Relaxed point defects in AgMg2InS4 (Pmn21)

Each is one defect in a periodic cell, named by the atoms that it adds and removes. Nearby atoms may have rearranged, and its site needn't be the most stable one. Unless it was free, the lattice is the bulk crystal's, which may come from another functional.

In in place of one Mg atom (Ag12In13Mg23S48, charge +1), relaxed in r2SCAN+rVV10:
96
Lattice="8.167 6.9395 -6.6008 -8.167 6.9395 -6.6008 0 13.8791 6.6008" pbc="T T T"
S 0.008 12.614 -10.74
Mg -2.039 11.578 -9.911
Mg 2.042 11.558 -9.903
Ag -0.043 15.009 -9.845
S -4.074 8.169 -7.456
S -1.994 11.527 -7.471
S 2.004 11.526 -7.467
S -1.996 18.466 -7.464
S 2.001 18.46 -7.466
S 4.089 8.204 -7.443
S 4.081 15.148 -7.43
S -4.085 15.154 -7.445
S -0.003 8.096 -7.333
S 0.005 15.036 -7.323
S 0.005 21.976 -7.326
Mg 2.043 9.24 -6.616
In -6.123 9.263 -6.614
Mg -2.012 9.259 -6.608
Mg 6.098 9.267 -6.606
In 0.009 12.681 -6.6
Ag 4.083 12.726 -6.57
Ag -4.03 12.769 -6.556
Mg -2.038 16.184 -6.612
Mg 2.036 16.184 -6.589
In 0.001 19.621 -6.603
In 0.014 26.496 -6.599
S -2.087 9.297 -4.175
S 2.083 9.289 -4.174
S 6.091 9.295 -4.176
S -6.087 16.212 -4.171
S -2.075 16.22 -4.172
S 2.08 16.22 -4.155
S 6.087 16.217 -4.167
S -2.071 23.173 -4.173
S 2.081 23.166 -4.174
S 0.002 5.674 -4.138
S -6.099 9.278 -4.134
S 0.001 12.606 -4.133
S 0.005 19.547 -4.134
S -4.089 5.773 -4.03
S 4.094 5.788 -4.025
S -4.079 12.718 -4.028
S 4.086 12.717 -4.03
S -4.079 19.643 -4.025
S 4.082 19.651 -4.03
Mg 2.054 4.644 -3.363
In -4.082 22.008 -3.391
Mg -2.039 4.628 -3.329
In -4.035 8.105 -3.284
Ag 0.002 8.094 -3.284
In 4.084 8.147 -3.313
Mg -6.115 11.615 -3.29
Mg -2.039 11.582 -3.301
Mg 2.047 11.573 -3.312
Mg 6.115 11.575 -3.3
Ag -0.003 15.021 -3.261
In -4.077 15.078 -3.309
In 4.084 15.07 -3.3
Mg -6.127 18.495 -3.329
Mg -2.029 18.5 -3.314
Mg 2.045 18.507 -3.31
Mg 6.121 18.504 -3.324
Ag 0.006 21.963 -3.278
In 4.077 22.005 -3.316
S -1.994 4.593 -0.883
S 2.02 4.645 -0.874
S -2.001 11.532 -0.865
S 2.006 11.534 -0.87
S -6.15 18.462 -0.881
S -1.995 18.468 -0.87
S 2.007 18.469 -0.863
S 6.162 18.479 -0.872
S -0.008 1.14 -0.758
S -4.08 15.138 -0.841
S 4.085 15.145 -0.826
S 0.004 8.108 -0.74
S -0.002 15.036 -0.719
In -0.048 5.781 0.019
Mg -2.038 9.256 -0.005
Mg 2.047 9.257 -0.01
Ag -4.084 12.725 0.028
In 0.002 12.68 -0.011
Ag 4.089 12.724 0.024
Mg -6.118 16.17 -0.016
Mg -2.042 16.179 -0.016
Mg 2.037 16.181 -0.021
Mg 6.131 16.182 -0.023
Ag -4.072 19.615 0.039
In 0.006 19.619 -0.012
Ag 4.078 19.671 0.033
S -2.091 16.227 2.429
S 2.071 16.228 2.438
S 0.001 5.661 2.472
S 0 12.598 2.463
Ag -0.003 8.087 3.338
Ag -0.017 15.015 3.271

Mg in place of one In atom (Ag12In11Mg25S48, charge -1), relaxed in r2SCAN+rVV10:
96
Lattice="8.167 6.9395 -6.6008 -8.167 6.9395 -6.6008 0 13.8791 6.6008" pbc="T T T"
S -0.005 12.603 -10.729
Mg -2.059 11.581 -9.905
Mg 2.048 11.581 -9.904
Ag -0.009 15.035 -9.872
S -2.013 11.537 -7.461
S 2.001 11.541 -7.46
S -2.019 18.47 -7.469
S 1.997 18.469 -7.469
S -4.09 8.199 -7.427
S 4.08 8.201 -7.427
S -4.1 15.152 -7.427
S 4.075 15.151 -7.425
S -0.004 8.104 -7.334
S -0.011 15.041 -7.317
S -0.009 21.983 -7.331
Mg -2.049 9.249 -6.609
Mg -6.128 9.309 -6.624
Mg 2.04 9.252 -6.609
Mg 6.121 9.307 -6.624
Ag -4.141 12.711 -6.578
In -0.007 12.681 -6.603
Ag 4.134 12.709 -6.579
Mg -2.059 16.187 -6.614
Mg 2.035 16.188 -6.612
In -0.011 19.62 -6.633
In -0.005 26.583 -6.601
S -6.085 9.278 -4.165
S -2.081 9.282 -4.168
S 2.063 9.277 -4.167
S 6.069 9.282 -4.165
S -6.1 16.236 -4.162
S -2.096 16.227 -4.168
S 2.071 16.226 -4.165
S 6.07 16.241 -4.163
S -0.011 19.549 -4.151
S -2.093 23.174 -4.166
S 2.081 23.174 -4.165
S -0.005 5.667 -4.138
S -0.01 12.605 -4.127
S -4.079 5.779 -4.022
S 4.067 5.778 -4.023
S -4.093 12.714 -4.017
S 4.068 12.714 -4.017
S -4.095 19.67 -4.017
S 4.075 19.672 -4.017
In -4.087 8.136 -3.297
In 4.072 8.136 -3.298
Mg -6.175 11.583 -3.332
Mg -2.058 11.564 -3.302
Mg 2.035 11.56 -3.303
Mg 6.15 11.586 -3.331
Ag -0.015 15.028 -3.265
In -4.106 15.07 -3.316
In 4.08 15.069 -3.314
Mg -6.134 18.512 -3.308
Mg -2.053 18.514 -3.319
Mg 2.032 18.516 -3.32
Mg 6.114 18.517 -3.306
In -4.098 22.029 -3.294
Ag -0.007 21.969 -3.279
In 4.087 22.03 -3.294
Mg -2.04 4.638 -3.247
Mg 2.029 4.637 -3.246
Ag -0.012 8.075 -3.193
S -1.965 4.607 -0.855
S 1.953 4.61 -0.854
S -2.025 11.535 -0.855
S 2.001 11.533 -0.857
S -6.178 18.472 -0.862
S -2.001 18.474 -0.878
S 1.989 18.472 -0.879
S 6.165 18.474 -0.861
S -4.095 15.158 -0.838
S 4.075 15.156 -0.836
S -0.003 1.173 -0.717
S -0.015 8.08 -0.686
S -0.008 15.036 -0.718
Mg -0.008 5.756 0.005
Mg -2.011 9.222 -0.02
Mg 1.983 9.22 -0.022
Ag -4.103 12.74 0.036
In -0.011 12.67 -0.011
Ag 4.076 12.736 0.036
Mg -6.139 16.187 -0.009
Mg -2.05 16.192 -0.014
Mg 2.032 16.192 -0.01
Mg 6.121 16.188 -0.011
In -0.005 19.628 0.006
Ag -4.089 19.663 0.037
Ag 4.073 19.666 0.036
S -0.013 5.646 2.441
S -2.089 16.241 2.426
S 2.076 16.239 2.43
S -0.009 12.616 2.466
Ag -0.02 8.026 3.297
Ag -0.009 15.04 3.338
